Relaxed structures: MgSe/MgS0.125Se0.875 on MgSe(001)

Each layer is strained to the substrate's lattice, and an alloy is one quasirandom cell.

Bulk MgS0.125Se0.875, strained in its (001) plane (16 Mg, 2 S and 14 Se atoms), relaxed in r2SCAN+rVV10:
32
Lattice="8.3919 0 0 0 8.3919 0 0 0 11.6839" pbc="T T T"
Mg 4.212 4.185 0.743
Mg 0.073 0.019 0.81
Mg 4.152 0.012 0.8
Mg 0.017 4.18 0.75
S 2.117 0.018 2.208
Se 6.297 0.026 2.216
Se 2.117 4.178 2.217
Se 6.3 4.169 2.222
Mg 2.157 2.035 3.646
Mg 6.292 6.296 3.645
Mg 2.097 6.356 3.583
Mg 6.232 2.094 3.739
Se 0.021 2.068 5.094
S 4.17 2.101 5.093
Se 0.015 6.294 5.086
Se 4.176 6.318 5.084
Mg 4.171 0.073 6.502
Mg 0.016 4.179 6.541
Mg 4.176 4.155 6.483
Mg 8.373 8.373 6.583
Se 2.1 0.003 8.017
Se 6.255 0.006 8.01
Se 2.112 4.193 8.012
Se 6.278 4.192 7.993
Mg 2.098 2.099 9.488
Mg 6.292 2.098 9.491
Mg 2.102 6.294 9.491
Mg 6.287 6.296 9.491
Se 0.006 2.084 10.965
Se 4.19 2.084 10.968
Se 0.004 6.31 10.984
Se 4.191 6.308 10.986

A superlattice of the two layers (48 Mg, 4 S and 44 Se atoms), relaxed in r2SCAN:
96
Lattice="8.3919 0 0 0 8.3919 0 0 0 35.3023" pbc="T T T"
Mg 4.194 0.062 0.701
Mg 4.182 4.13 0.673
Mg 0.016 4.191 0.73
Mg 0.004 0.006 0.757
Se 2.115 0.011 2.213
Se 6.279 0.012 2.204
Se 2.115 4.183 2.203
Se 6.278 4.183 2.174
Mg 2.101 2.1 3.702
Mg 6.293 2.105 3.69
Mg 2.112 6.291 3.678
Mg 6.282 6.286 3.666
Se 8.39 6.291 5.149
Se 4.2 2.1 5.181
Se 8.39 2.1 5.175
Se 4.2 6.291 5.173
Mg 0 8.385 6.649
Mg 0 4.202 6.652
Mg 4.198 4.198 6.662
Mg 4.198 8.39 6.659
Se 2.097 4.197 8.141
Se 6.298 4.197 8.141
Se 2.096 8.39 8.14
Se 6.297 8.39 8.14
Mg 2.098 2.099 9.627
Mg 6.295 2.098 9.625
Mg 2.099 6.293 9.629
Mg 6.295 6.294 9.626
Se -0.001 2.101 11.112
Se 4.199 2.101 11.113
Se 4.199 6.291 11.112
Se 8.391 6.291 11.111
Mg 8.391 -0.001 12.591
Mg 4.204 4.198 12.605
Mg 8.386 4.197 12.602
Mg 4.199 8.391 12.594
Se 2.097 4.2 14.077
Se 6.297 4.2 14.105
Se 2.097 8.389 14.07
Se 6.297 8.389 14.079
Mg 2.096 2.096 15.549
Mg 6.297 2.084 15.575
Mg 2.091 6.297 15.563
Mg 6.303 6.308 15.588
Se 0.013 2.082 17.048
Se 4.184 2.081 17.038
Se 4.184 6.311 17.048
Se 0.013 6.313 17.078
Mg 0.006 4.183 18.518
Mg 4.193 4.193 18.492
Mg 0.068 0.017 18.58
Mg 4.132 0.003 18.551
S 2.113 0.017 19.982
Se 6.282 0.018 19.969
Se 2.112 4.18 19.986
Se 6.283 4.178 19.977
Mg 2.164 2.035 21.425
Mg 6.29 6.298 21.417
Mg 2.105 6.357 21.364
Mg 6.229 2.093 21.48
Se 0.014 2.087 22.856
S 4.183 2.088 22.867
Se 0.015 6.303 22.859
Se 4.183 6.305 22.871
Mg 0 0.001 24.344
Mg 4.195 0.064 24.289
Mg 4.188 4.135 24.272
Mg 0.008 4.192 24.327
Se 2.112 0.008 25.793
Se 6.28 0.008 25.793
Se 2.113 4.188 25.79
Se 6.28 4.188 25.789
Mg 2.098 2.099 27.276
Mg 6.295 2.093 27.288
Mg 2.105 6.293 27.266
Mg 6.289 6.299 27.277
Se 0.009 2.085 28.761
Se 4.188 2.084 28.76
Se 0.009 6.309 28.764
Se 4.188 6.307 28.76
Mg 0.005 4.19 30.225
Mg 4.195 4.195 30.211
Mg 0.065 0.01 30.281
Mg 4.136 0 30.264
S 2.11 0.014 31.686
Se 6.286 0.015 31.681
Se 2.109 4.182 31.697
Se 6.287 4.18 31.693
Mg 2.166 2.033 33.131
Mg 6.292 6.299 33.133
Mg 2.103 6.36 33.073
Mg 6.227 2.091 33.194
Se 0.017 2.086 34.566
S 4.181 2.083 34.574
Se 0.018 6.306 34.576
Se 4.18 6.306 34.582
